Relaxed structures from a DFT study of an N vacancy near the interface of Al2O3 on Al0.25Ga0.75N(0001)

They can include metastable forms and reference structures, such as a clean host or a free molecule. Learned potentials proposed many of the starting structures, and made any amorphous part.

A periodic cell (Al71Ga56H4N74O79, charge -3), relaxed in r2SCAN:
284
Lattice="11.4785 0 0 -0.4415 11.47 0 -0.3357 -0.4538 23.5157" pbc="T T T"
N 5.593 3.186 0.018
N 0.818 10.095 0.017
N 8.736 2.398 0.15
N 2.546 4.007 0.111
N 10.965 4.801 0.12
N 7.864 5.5 0.062
N 0.37 1.688 0.176
N 4.732 6.291 0.199
N 6.94 8.595 0.177
N 3.985 9.312 0.207
N 6.555 0.166 0.312
N 1.757 7.083 0.253
N 10.056 7.854 0.309
N 9.129 10.921 0.318
Al 5.188 1.458 0.731
Ga 2.193 2.177 0.726
Ga 7.368 3.726 0.709
Ga 2.605 10.63 0.702
Ga 10.494 3.004 0.77
Ga 4.333 4.468 0.784
Ga 1.238 5.265 0.824
Ga 9.594 6.018 0.837
Ga 6.558 6.771 0.8
Al 3.499 7.578 0.846
Ga 10.986 11.337 0.827
Al 8.306 0.715 0.901
Ga 0.38 8.367 0.868
Ga 8.691 9.098 0.922
Al 5.678 9.836 0.87
N 2.674 10.703 2.575
N 5.199 1.413 2.661
N 2.167 2.169 2.678
N 10.519 2.98 2.701
N 7.408 3.74 2.691
N 4.326 4.496 2.729
N 6.536 6.809 2.743
N 3.41 7.559 2.717
N 5.689 9.891 2.744
N 10.977 11.372 2.731
N 8.261 0.685 2.769
N 1.25 5.294 2.755
N 9.624 6.032 2.775
N 0.415 8.299 2.763
N 8.75 9.099 2.826
Al 6.519 0.185 3.349
Al 3.45 0.912 3.328
Ga 5.646 3.197 3.338
Ga 0.374 1.681 3.382
Ga 8.748 2.478 3.369
Ga 2.551 3.963 3.363
Ga 10.959 4.752 3.4
Ga 7.849 5.519 3.38
Ga 4.754 6.299 3.37
Al 1.686 7.053 3.399
Ga 10.128 7.84 3.422
Ga 6.979 8.597 3.432
Ga 3.858 9.385 3.355
Ga 9.227 10.901 3.432
Ga 0.968 10.154 3.573
N 6.533 0.181 5.246
N 3.398 0.869 5.23
N 0.277 1.851 5.297
N 8.767 2.491 5.325
N 5.644 3.21 5.291
N 2.559 3.933 5.308
N 7.819 5.559 5.329
N 4.808 6.316 5.322
N 1.7 6.918 5.267
N 3.817 9.389 5.293
N 10.903 4.74 5.356
N 10.085 7.881 5.362
N 7.009 8.579 5.379
N 9.229 10.864 5.373
Al 2.169 10.526 5.801
Ga 8.318 0.67 5.925
Ga 5.137 1.397 5.886
Ga 2.077 2.129 5.922
Ga 7.406 3.743 5.92
Ga 4.311 4.506 5.885
Ga 1.228 5.215 5.95
Ga 9.63 6.089 5.928
Al 6.534 6.823 5.913
Ga 3.39 7.595 5.899
Al 8.786 9.12 5.949
Ga 5.59 9.873 5.903
Ga 0.148 -0.113 6
Al 10.483 2.995 5.956
Ga 0.509 8.489 5.967
N 4.255 4.492 7.84
N 6.517 6.808 7.809
N 2.517 10.587 7.816
N 8.252 0.713 7.898
N 5.131 1.441 7.853
N 2.033 2.219 7.936
N 10.469 2.926 7.881
N 7.417 3.699 7.886
N 9.589 6.015 7.882
N 3.411 7.608 7.879
N 8.731 9.107 7.859
N 5.555 9.872 7.869
N 1.238 5.199 7.95
N 0.309 8.254 8.022
N 11.349 -0.012 8.074
Ga 5.604 3.224 8.425
Ga 4.736 6.3 8.402
Ga 6.94 8.627 8.429
Al 3.805 9.381 8.436
Ga 6.471 0.19 8.48
Ga 3.351 0.882 8.464
Al 8.73 2.447 8.466
Al 2.557 3.948 8.47
Ga 10.889 4.732 8.505
Ga 7.821 5.522 8.462
Ga 1.658 7.032 8.519
Ga 10.03 7.79 8.531
Ga 0.753 10.087 8.488
Ga 9.162 10.901 8.527
Al 0.301 1.703 8.563
N 4.752 6.275 10.338
N 8.756 2.468 10.364
N 5.585 3.267 10.381
N 2.642 3.973 10.4
N 7.79 5.534 10.426
N 6.907 8.694 10.381
N 3.828 9.411 10.367
N 6.433 0.201 10.46
N 3.348 0.882 10.48
N 0.286 1.707 10.535
N 10.853 4.702 10.498
N 1.686 7.009 10.528
N 10.013 7.757 10.5
N 0.824 10.044 10.526
N 9.161 10.888 10.504
Ga 7.384 3.716 10.909
Ga 1.219 5.187 10.891
Ga 6.484 6.866 10.947
Ga 5.097 1.506 11.003
Ga 2.075 2.22 11.049
Al 4.366 4.561 10.976
Ga 3.478 7.597 10.966
Ga 8.71 9.109 11.015
Al 5.564 9.905 10.969
Ga 8.238 0.689 11.075
Al 10.437 2.938 11.051
Ga 0.319 8.256 11.112
Al 2.523 10.595 11.097
Ga -0.083 -0.181 11.157
Ga 9.517 6.007 11.177
H 8.197 0.755 12.612
O 1.14 4.966 12.735
O 6.587 7.326 12.732
O 5.334 9.896 12.726
O 7.33 3.397 12.762
O 4.717 4.757 12.752
O 3.87 7.481 12.783
O 4.742 2.015 12.856
O 10.395 2.971 12.89
O 9.036 8.968 12.852
O 2.586 10.795 12.918
O 1.878 2.405 13.001
O 8.986 6.098 13.03
O -0.269 10.736 13.005
O 0.21 7.879 13.063
Al 5.686 3.39 13.617
Al 8.144 7.635 13.556
Al 8.75 2.853 13.747
Al 0.525 3.521 13.655
Al 5.314 8.282 13.685
Al 3.973 6.033 13.795
Al 0.815 6.369 13.769
Al 4.169 10.723 13.82
Al 10.563 9.201 13.922
Al 3.33 2.159 13.983
Al 1.134 11.162 14.172
O 8.687 1.283 14.633
O -0.378 5.387 14.626
O 2.388 6.171 14.65
O 5.54 0.387 14.82
Al 9.322 5.705 14.805
O 6.951 8.55 14.762
O 4.144 3.532 14.852
O 5.088 6.758 14.924
O 4.239 9.297 14.865
O 3.093 0.707 15.02
O 0.437 0.818 15.046
O 9.57 7.601 15.007
O 6.68 2.905 15.088
O 9.022 3.949 15.064
O 0.765 9.672 15.132
O 9.481 10.191 15.131
Al 10.17 0.445 15.246
Al 7.039 1.079 15.431
O 0.85 3.361 15.396
O 7.511 5.84 15.543
Al 8.005 9.531 15.839
Al 6.496 7.226 16.009
Al 7.495 4.127 16.188
Al -0.121 4.741 16.328
Al 4.5 0.756 16.358
Al 2.346 6.346 16.419
O 7.263 11 16.402
Al 0.554 1.925 16.545
Al 4.355 3.863 16.59
Al 4.024 9.024 16.555
O 2.506 8.096 16.732
O 10.308 1.272 16.775
O 9.739 5.696 16.831
Al 0.99 9.128 16.773
O 0.745 6.118 16.916
Al 9.639 7.479 16.913
O 6.152 1.332 17.038
O 7.976 8.17 16.991
O 3.824 2.273 17.157
O 5.936 4.412 17.238
O 5.306 7.942 17.218
O 3.278 5.123 17.279
O 10.811 8.778 17.301
O 3.956 10.657 17.291
O -0.21 3.4 17.54
O 8.492 3.695 17.669
Al 7.171 0.283 17.926
Al 9.619 2.381 17.947
O 1.492 1.304 17.969
O 1.579 9.813 18.355
O 8.491 1.108 18.644
Al 9.085 5.246 18.556
Al 3.327 2.257 18.859
O 9.727 7.138 18.868
Al 5.078 7.579 18.945
Al 10.271 9.193 18.989
Al 1.521 -0.079 19.089
Al 5.909 4.55 19.066
O 5.907 10.702 19.079
O 2.117 3.595 19.183
Al 2.936 5.225 19.238
O 3.751 8.728 19.238
O 8.675 10.027 19.17
Al 4.09 10.569 19.209
O -0.632 10.911 19.184
Al 0.285 3.37 19.326
O 4.661 5.914 19.281
O 3.415 0.532 19.448
O 1.704 6.563 19.357
O 10.567 2.06 19.476
O 4.823 3.192 19.532
O 10.66 4.854 19.453
Al 1.956 8.368 19.513
Al 9.849 0.387 19.558
O 7.546 5.128 19.571
Al -0.172 6.572 19.681
Al 7.115 9.599 19.712
O 6.517 8.004 19.782
O 0.137 8.421 19.937
O 1.598 -0.339 20.99
O 6.731 2 21.204
O 0.558 3.548 21.2
O 3.063 5.038 21.158
O 3.994 10.526 21.157
O 9.291 0.52 21.277
O 2.068 8.598 21.318
O 3.405 2.22 21.374
O 5.809 4.684 21.404
O 10.818 6.28 21.438
Al 3.194 0.386 21.537
Al 5.247 2.856 21.455
O 8.952 3.766 21.462
Al 7.607 5.049 21.537
O 7.24 9.674 21.477
O 8.03 6.843 21.587
O 4.841 7.546 21.554
O 10.014 9.194 21.568
Al 0.487 9.523 21.621
Al 10.605 4.465 21.749
Al 8.343 2.035 21.783
Al 2.247 3.565 21.764
Al 6.639 7.99 21.765
Al 4.481 5.81 21.863
Al 3.692 8.915 21.884
Al 9.639 7.46 22.013
Al 8.751 10.391 22.031
H 0.024 1.212 22.671
H 1.385 6.644 22.749
H 6.255 -0.308 22.803
N 3.182 0.456 23.472

A periodic cell (Al71Ga56H4N74O79, charge -2, net moment 1 μB), relaxed in r2SCAN:
284
Lattice="11.4785 0 0 -0.4415 11.47 0 -0.3357 -0.4538 23.5157" pbc="T T T"
N 3.467 0.893 0.021
N 5.557 3.19 0.029
N 0.775 10.118 0.047
N 0.339 1.734 0.141
N 8.7 2.417 0.137
N 2.512 4.024 0.123
N 10.933 4.829 0.113
N 7.835 5.516 0.064
N 4.693 6.308 0.205
N 6.9 8.611 0.181
N 6.503 0.18 0.309
N 1.708 7.121 0.306
N 10.042 7.876 0.336
N 3.921 9.348 0.27
N 9.068 10.937 0.295
Al 5.144 1.47 0.742
Ga 2.159 2.197 0.729
Ga 10.453 3.037 0.742
Ga 7.332 3.74 0.696
Ga 10.917 11.392 0.742
Ga 4.304 4.48 0.779
Ga 1.203 5.285 0.819
Ga 9.562 6.036 0.833
Ga 6.525 6.781 0.791
Ga 2.519 10.636 0.801
Al 8.252 0.738 0.869
Al 3.467 7.589 0.865
Ga 0.342 8.415 0.922
Ga 8.653 9.111 0.906
Al 5.644 9.852 0.871
N 11.293 0.009 2.635
N 8.191 0.714 2.74
N 5.132 1.397 2.681
N 2.137 2.18 2.694
N 10.481 3.025 2.684
N 7.374 3.751 2.686
N 4.302 4.5 2.729
N 6.514 6.813 2.738
N 3.392 7.564 2.741
N 5.641 9.902 2.749
N 1.226 5.328 2.759
N 9.608 6.062 2.779
N 8.716 9.11 2.814
N 2.489 10.666 2.763
N 0.4 8.395 2.865
Al 6.474 0.193 3.346
Ga 0.329 1.749 3.327
Ga 8.715 2.496 3.347
Ga 5.619 3.197 3.332
Al 3.401 0.916 3.367
Ga 2.533 3.987 3.354
Ga 10.936 4.781 3.393
Ga 7.833 5.525 3.373
Ga 4.747 6.291 3.369
Al 1.675 7.071 3.41
Ga 10.091 7.857 3.442
Ga 6.949 8.594 3.417
Ga 3.841 9.371 3.362
Ga 9.127 10.927 3.363
Ga 0.667 10.29 3.567
N 6.515 0.171 5.244
N 3.36 0.787 5.284
N 0.297 1.802 5.279
N 8.776 2.483 5.304
N 5.641 3.182 5.288
N 2.567 3.924 5.301
N 10.926 4.719 5.348
N 7.845 5.551 5.324
N 4.835 6.286 5.322
N 1.736 6.918 5.278
N 3.901 9.339 5.303
N 9.141 10.853 5.315
N 10.147 7.894 5.379
N 7.031 8.55 5.364
Ga -0.454 11.356 5.708
Ga 8.284 0.686 5.918
Ga 5.144 1.385 5.907
Ga 2.094 2.143 5.934
Al 10.491 2.976 5.942
Ga 7.417 3.735 5.915
Ga 4.328 4.485 5.895
Ga 9.658 6.079 5.93
Al 6.56 6.799 5.917
Ga 3.451 7.542 5.924
Al 8.792 9.091 5.926
Ga 5.667 9.853 5.916
Ga 1.24 5.205 5.957
Ga 0.633 8.441 6.001
Al 2.503 10.439 5.969
N -0.004 -0.096 7.794
N 4.285 4.474 7.844
N 6.554 6.792 7.809
N 8.775 9.078 7.827
N 8.304 0.691 7.882
N 5.176 1.424 7.862
N 2.078 2.199 7.922
N 10.507 2.882 7.856
N 7.451 3.683 7.876
N 1.271 5.185 7.943
N 9.633 5.989 7.877
N 3.456 7.595 7.89
N 5.606 9.855 7.873
N 2.598 10.58 7.867
N 0.364 8.248 7.983
Ga 5.643 3.213 8.437
Ga 4.78 6.277 8.419
Ga 6.99 8.605 8.439
Ga 9.248 10.87 8.435
Ga 6.524 0.172 8.5
Ga 3.413 0.893 8.508
Al 0.347 1.642 8.482
Al 8.763 2.43 8.457
Al 2.588 3.936 8.481
Ga 10.926 4.695 8.507
Ga 7.86 5.505 8.467
Ga 1.704 7.008 8.534
Ga 10.076 7.766 8.513
Al 3.882 9.348 8.487
Ga 0.824 10.052 8.518
N 8.792 2.446 10.348
N 4.789 6.258 10.346
N 5.621 3.25 10.384
N 2.673 3.953 10.401
N 7.829 5.514 10.426
N 6.958 8.68 10.382
N 3.878 9.391 10.389
N 9.25 10.864 10.405
N 6.485 0.185 10.473
N 3.389 0.867 10.492
N 0.315 1.653 10.463
N 10.892 4.671 10.49
N 1.719 6.995 10.522
N 10.068 7.734 10.476
N 0.87 10.028 10.51
Ga 7.422 3.693 10.914
Ga 1.251 5.168 10.899
Ga 8.315 0.654 11.042
Ga 5.142 1.493 11.029
Ga 2.094 2.198 11.043
Al 10.477 2.902 11.029
Al 4.4 4.542 10.986
Ga 6.525 6.847 10.957
Ga 3.514 7.573 10.984
Ga 8.771 9.096 10.983
Al 5.618 9.889 10.992
Ga 0.355 8.235 11.133
Al 2.569 10.579 11.114
Ga -0.039 -0.204 11.167
Ga 9.555 5.986 11.179
H 8.377 0.647 12.579
O 1.168 4.963 12.74
O 6.607 7.322 12.733
O 5.363 9.884 12.739
O 7.351 3.347 12.759
O 4.755 4.754 12.754
O 3.886 7.462 12.795
O 9.069 8.967 12.824
O 4.749 2.018 12.861
O 10.424 2.949 12.871
O 2.608 10.779 12.923
O 1.877 2.393 12.986
O 9.002 6.099 13.023
O -0.238 10.726 12.994
O 0.236 7.873 13.065
Al 8.166 7.644 13.549
Al 5.703 3.384 13.622
Al 8.783 2.844 13.741
Al 0.535 3.521 13.658
Al 5.331 8.266 13.697
Al 3.991 6.012 13.811
Al 0.835 6.362 13.78
Al 4.19 10.709 13.824
Al 10.581 9.196 13.933
Al 3.33 2.165 13.983
Al 1.147 11.166 14.184
O 8.68 1.279 14.623
O -0.371 5.372 14.617
O 2.404 6.166 14.661
O 5.538 0.389 14.82
O 4.135 3.549 14.845
Al 9.328 5.701 14.802
O 6.966 8.549 14.759
O 5.105 6.752 14.931
O 4.252 9.289 14.87
O 3.084 0.712 15.018
O 0.432 0.812 15.049
O 9.585 7.603 14.997
O 6.67 2.911 15.1
O 9.026 3.943 15.057
O 0.761 9.669 15.133
O 9.478 10.192 15.118
Al 10.164 0.446 15.249
Al 7.036 1.085 15.435
O 0.858 3.356 15.4
O 7.521 5.841 15.545
Al 8.005 9.537 15.839
Al 6.508 7.227 16.017
Al 7.491 4.131 16.189
Al -0.118 4.744 16.33
Al 4.495 0.757 16.356
Al 2.349 6.352 16.427
O 7.262 11.004 16.405
Al 0.551 1.928 16.547
Al 4.347 3.869 16.588
Al 4.024 9.029 16.559
O 2.507 8.103 16.737
O 10.304 1.281 16.773
O 9.743 5.696 16.827
Al 0.989 9.128 16.779
O 0.741 6.131 16.905
Al 9.644 7.479 16.909
O 6.141 1.333 17.039
O 7.981 8.173 16.989
O 3.814 2.276 17.142
O 5.925 4.419 17.243
O 5.306 7.948 17.224
O 3.267 5.121 17.292
O 10.806 8.784 17.3
O 3.94 10.662 17.294
O -0.217 3.409 17.544
O 8.483 3.704 17.671
Al 7.156 0.284 17.929
Al 9.608 2.388 17.944
O 1.498 1.318 17.981
O 1.565 9.816 18.366
O 8.479 1.112 18.638
Al 9.068 5.255 18.558
Al 3.272 2.248 18.826
O 9.717 7.138 18.864
Al 5.053 7.584 18.945
Al 10.261 9.204 18.981
Al 1.509 -0.076 19.1
Al 5.881 4.554 19.068
O 5.888 10.703 19.081
O 2.09 3.598 19.196
Al 2.915 5.224 19.247
O 8.662 10.025 19.187
Al 4.069 10.576 19.218
O -0.647 10.923 19.178
Al 0.264 3.377 19.334
O 4.635 5.924 19.302
O 3.732 8.737 19.252
O 1.683 6.57 19.366
O 3.392 0.536 19.462
O 10.55 2.066 19.476
O 4.772 3.202 19.537
O 10.636 4.858 19.477
Al 1.939 8.374 19.531
Al 9.833 0.396 19.556
O 7.521 5.138 19.574
Al -0.19 6.584 19.691
Al 7.093 9.591 19.705
O 6.487 7.998 19.797
O 0.115 8.435 19.949
O 1.569 -0.334 21.009
O 6.695 2.011 21.2
O 0.529 3.546 21.211
O 3.032 5.04 21.17
O 3.963 10.537 21.189
O 9.261 0.534 21.271
O 2.037 8.6 21.346
O 3.375 2.21 21.422
Al 5.207 2.862 21.44
O 5.779 4.695 21.415
O 8.922 3.779 21.462
Al 7.579 5.064 21.528
O 10.802 6.3 21.45
O 7.201 9.682 21.472
Al 3.16 0.383 21.568
O 8.011 6.861 21.606
O 4.798 7.573 21.591
O 9.995 9.209 21.592
Al 0.458 9.529 21.632
Al 10.577 4.482 21.729
Al 8.311 2.05 21.765
Al 2.217 3.568 21.768
Al 6.605 8 21.763
Al 4.448 5.824 21.861
Al 3.65 8.937 21.929
Al 9.623 7.475 22.029
Al 8.71 10.401 22.006
H 0.015 1.299 22.635
H 6.187 -0.294 22.799
H 1.315 6.708 22.802

A periodic cell (Al71Ga56H4N74O79, charge -2, net moment 1 μB), relaxed in r2SCAN:
284
Lattice="11.4785 0 0 -0.4415 11.47 0 -0.3357 -0.4538 23.5157" pbc="T T T"
N 5.597 3.191 0.023
N 0.826 10.098 0.029
N 2.544 4.012 0.118
N 10.969 4.798 0.128
N 7.867 5.502 0.065
N 0.373 1.68 0.199
N 8.743 2.401 0.155
N 4.73 6.295 0.202
N 6.945 8.595 0.178
N 3.989 9.315 0.208
N 6.56 0.169 0.31
N 1.751 7.091 0.272
N 10.065 7.854 0.324
N 9.142 10.923 0.332
Al 5.195 1.464 0.723
Ga 2.196 2.182 0.725
Ga 7.371 3.727 0.703
Ga 2.614 10.637 0.691
Ga 10.499 3.002 0.775
Ga 4.336 4.471 0.779
Ga 1.239 5.271 0.829
Ga 9.594 6.014 0.833
Ga 6.558 6.771 0.794
Al 3.499 7.582 0.846
Ga 10.997 11.329 0.846
Al 8.311 0.718 0.897
Ga 0.382 8.381 0.884
Ga 8.691 9.096 0.918
Al 5.684 9.838 0.86
N 2.69 10.716 2.57
N 5.205 1.42 2.658
N 2.164 2.176 2.687
N 10.53 2.968 2.716
N 7.413 3.737 2.691
N 4.323 4.498 2.729
N 6.532 6.805 2.741
N 3.404 7.566 2.725
N 5.693 9.894 2.739
N 8.265 0.684 2.767
N 1.248 5.315 2.769
N 9.626 6.025 2.776
N 0.414 8.335 2.796
N 8.743 9.094 2.824
N 10.996 11.348 2.768
Al 6.52 0.188 3.341
Al 3.463 0.932 3.311
Ga 5.65 3.203 3.33
Ga 3.874 9.387 3.334
Ga 0.379 1.666 3.392
Ga 8.749 2.476 3.367
Ga 2.548 3.976 3.356
Ga 10.96 4.747 3.4
Ga 7.846 5.515 3.374
Ga 4.751 6.298 3.362
Al 1.677 7.077 3.409
Ga 10.112 7.832 3.413
Ga 6.973 8.591 3.422
Ga 9.216 10.891 3.422
Ga 1.011 10.166 3.566
N 6.517 0.182 5.24
N 3.403 0.901 5.226
N 0.285 1.731 5.33
N 8.77 2.481 5.326
N 5.637 3.215 5.287
N 2.533 3.965 5.306
N 7.8 5.545 5.324
N 4.785 6.317 5.317
N 1.641 7.021 5.296
N 3.827 9.39 5.285
N 10.911 4.704 5.357
N 10.02 7.836 5.353
N 6.982 8.566 5.372
N 9.17 10.841 5.364
Al 2.33 10.582 5.748
Ga 8.293 0.672 5.925
Ga 5.148 1.414 5.889
Ga 2.07 2.158 5.927
Ga 7.403 3.733 5.921
Ga 4.303 4.506 5.885
Ga 9.607 6.041 5.926
Al 6.518 6.811 5.91
Ga 3.387 7.595 5.902
Al 8.741 9.095 5.945
Ga 5.6 9.873 5.905
Al 10.497 2.948 5.958
Ga 1.211 5.261 5.953
Ga 0.333 8.515 5.996
Ga -0.417 11.231 6.03
N 4.251 4.49 7.836
N 6.512 6.803 7.804
N 2.497 10.582 7.756
N 8.253 0.706 7.895
N 5.128 1.437 7.85
N 2.032 2.219 7.928
N 10.471 2.912 7.879
N 7.415 3.692 7.883
N 1.234 5.205 7.944
N 9.588 6.005 7.879
N 3.407 7.611 7.872
N 8.724 9.097 7.854
N 5.551 9.873 7.863
N -0.119 -0.027 8.047
N 0.31 8.264 7.999
Ga 5.601 3.224 8.429
Ga 4.733 6.298 8.404
Ga 6.931 8.62 8.434
Al 3.801 9.381 8.426
Ga 6.471 0.188 8.486
Ga 3.349 0.883 8.458
Al 8.728 2.442 8.468
Al 2.554 3.952 8.47
Ga 10.886 4.721 8.506
Ga 7.816 5.517 8.465
Ga 1.657 7.033 8.516
Ga 10.023 7.781 8.53
Ga 0.755 10.083 8.52
Ga 9.157 10.889 8.527
Al 0.302 1.696 8.558
N 4.747 6.275 10.335
N 8.755 2.463 10.362
N 5.582 3.265 10.378
N 2.639 3.971 10.394
N 7.788 5.532 10.425
N 6.905 8.693 10.379
N 3.822 9.416 10.35
N 6.431 0.201 10.458
N 3.343 0.876 10.463
N 0.284 1.696 10.524
N 10.853 4.697 10.493
N 1.681 7.012 10.514
N 10.019 7.754 10.489
N 0.826 10.041 10.522
N 9.167 10.884 10.492
Ga 7.383 3.711 10.911
Ga 1.218 5.187 10.89
Ga 5.094 1.505 11.003
Al 4.363 4.559 10.978
Ga 6.481 6.863 10.952
Ga 3.475 7.599 10.963
Ga 8.71 9.105 11.014
Al 5.56 9.905 10.969
Ga 8.239 0.685 11.076
Ga 2.072 2.218 11.05
Al 10.437 2.932 11.051
Ga 0.317 8.251 11.126
Al 2.525 10.595 11.103
Ga -0.085 -0.184 11.171
Ga 9.516 6.003 11.178
H 8.211 0.729 12.612
O 4.721 4.758 12.749
O 1.149 4.97 12.729
O 6.587 7.331 12.73
O 5.323 9.901 12.721
O 4.734 2.013 12.848
O 7.329 3.385 12.758
O 3.869 7.484 12.776
O 9.041 8.963 12.844
O 10.396 2.97 12.885
O 2.583 10.792 12.911
O 1.874 2.406 12.993
O 8.989 6.099 13.024
O -0.266 10.73 13.001
O 0.216 7.875 13.056
Al 5.685 3.385 13.618
Al 8.144 7.635 13.557
Al 8.75 2.853 13.75
Al 0.521 3.532 13.658
Al 5.314 8.29 13.687
Al 3.979 6.036 13.792
Al 0.824 6.368 13.772
Al 4.164 10.733 13.826
Al 10.563 9.191 13.935
Al 3.324 2.158 13.982
Al 1.134 11.156 14.175
O 8.692 1.282 14.629
O -0.372 5.371 14.614
O 2.396 6.172 14.647
O 5.547 0.393 14.819
O 4.147 3.528 14.846
Al 9.329 5.705 14.802
O 6.955 8.556 14.759
O 5.091 6.766 14.92
O 4.24 9.304 14.865
O 3.101 0.694 15.008
O 9.587 7.602 14.998
O 0.441 0.811 15.051
O 6.686 2.907 15.085
O 9.025 3.95 15.061
O 0.761 9.66 15.126
O 9.48 10.192 15.128
Al 10.172 0.445 15.251
Al 7.046 1.082 15.434
O 0.858 3.357 15.396
O 7.517 5.846 15.532
Al 8.005 9.536 15.842
Al 6.502 7.229 16.008
Al 7.5 4.132 16.184
Al -0.114 4.742 16.328
Al 4.51 0.758 16.358
Al 2.354 6.351 16.416
O 7.268 11.005 16.407
Al 0.558 1.926 16.549
Al 4.357 3.865 16.585
Al 4.031 9.029 16.556
O 2.514 8.1 16.731
O 10.312 1.277 16.777
O 9.745 5.697 16.824
Al 0.994 9.124 16.772
O 0.747 6.13 16.897
Al 9.647 7.48 16.911
O 6.157 1.338 17.04
O 7.983 8.168 16.985
O 3.825 2.273 17.148
O 5.939 4.418 17.23
O 5.312 7.947 17.219
O 3.28 5.123 17.278
O 10.814 8.782 17.299
O 3.962 10.661 17.295
O -0.204 3.405 17.542
O 8.495 3.7 17.667
Al 7.174 0.29 17.932
Al 9.621 2.385 17.95
O 1.503 1.311 17.975
O 1.581 9.814 18.356
Al 9.089 5.25 18.556
O 8.495 1.112 18.65
Al 3.317 2.256 18.846
O 9.731 7.135 18.865
Al 5.084 7.583 18.946
Al 10.277 9.2 18.984
Al 1.526 -0.078 19.092
Al 5.91 4.552 19.057
O 5.911 10.708 19.086
O 2.119 3.599 19.189
Al 2.938 5.228 19.239
O 3.755 8.731 19.246
O 8.683 10.028 19.18
Al 4.095 10.573 19.212
O -0.627 10.917 19.184
Al 0.288 3.373 19.329
O 4.664 5.918 19.283
O 1.704 6.566 19.354
O 3.417 0.536 19.455
O 10.57 2.064 19.479
O 4.822 3.195 19.528
O 10.661 4.855 19.462
Al 1.957 8.37 19.515
Al 9.855 0.391 19.562
O 7.546 5.13 19.571
Al -0.17 6.575 19.686
Al 7.12 9.607 19.721
O 6.521 8.012 19.789
O 0.137 8.425 19.941
O 1.6 -0.338 20.997
O 6.734 2.003 21.212
O 0.56 3.545 21.206
O 3.062 5.044 21.163
O 3.998 10.53 21.163
O 9.3 0.523 21.286
O 2.068 8.596 21.324
O 3.411 2.226 21.385
Al 5.248 2.86 21.443
O 5.81 4.686 21.411
O 10.826 6.282 21.448
Al 3.198 0.391 21.532
O 8.954 3.769 21.468
Al 7.609 5.05 21.529
O 7.25 9.678 21.488
O 8.039 6.845 21.594
O 4.847 7.548 21.561
O 10.024 9.196 21.589
Al 0.49 9.524 21.624
Al 10.609 4.465 21.748
Al 8.349 2.039 21.782
Al 2.249 3.569 21.764
Al 6.646 7.991 21.76
Al 4.483 5.813 21.862
Al 3.696 8.915 21.88
Al 9.648 7.461 22.022
Al 8.762 10.395 22.039
H 0.021 1.192 22.694
H 6.26 -0.303 22.801
H 1.369 6.659 22.768
N 3.185 0.464 23.475
